Relaxed surfaces of ZrOS (P4/nmm)

Miller indices refer to the conventional cell with roughly a = 3.6 Å, c = 6.4 Å. A slab's termination, or an adsorbate's site, needn't be the most stable one. Unless it was free, the lattice is the bulk crystal's, which may come from another functional.

A (201) slab (12 O, 12 S and 12 Zr atoms), relaxed in r2SCAN:
36
Lattice="3.6005 0 0 0 13.2521 0 0 0 25.8412" pbc="T T F"
S 2.7 1.231 7.523
O 0.9 4.401 7.623
Zr 2.7 3.785 8.273
O 2.7 11.82 8.609
Zr 0.9 13.167 8.955
S 2.7 7.682 9.188
S 0.9 2.489 9.864
O 2.7 4.929 10.091
Zr 2.7 10.368 10.064
O 0.9 11.426 10.306
Zr 0.9 6.276 10.6
S 2.7 0.491 11.025
S 0.9 8.784 11.437
Zr 2.7 3.244 11.733
O 0.9 4.457 12.006
O 2.7 11.051 12.07
Zr 0.9 12.277 12.419
S 2.7 6.695 12.636
S 0.9 1.666 13.205
Zr 2.7 9.337 13.422
O 2.7 3.904 13.836
O 0.9 10.563 13.771
Zr 0.9 5.117 14.109
S 2.7 12.829 14.404
S 0.9 7.871 14.816
Zr 2.7 2.085 15.241
O 2.7 10.187 15.535
O 0.9 3.432 15.751
Zr 0.9 11.245 15.777
S 2.7 5.872 15.977
S 0.9 0.679 16.653
Zr 2.7 8.446 16.886
O 0.9 9.794 17.232
Zr 0.9 4.576 17.568
O 2.7 3.96 18.219
S 0.9 7.13 18.318
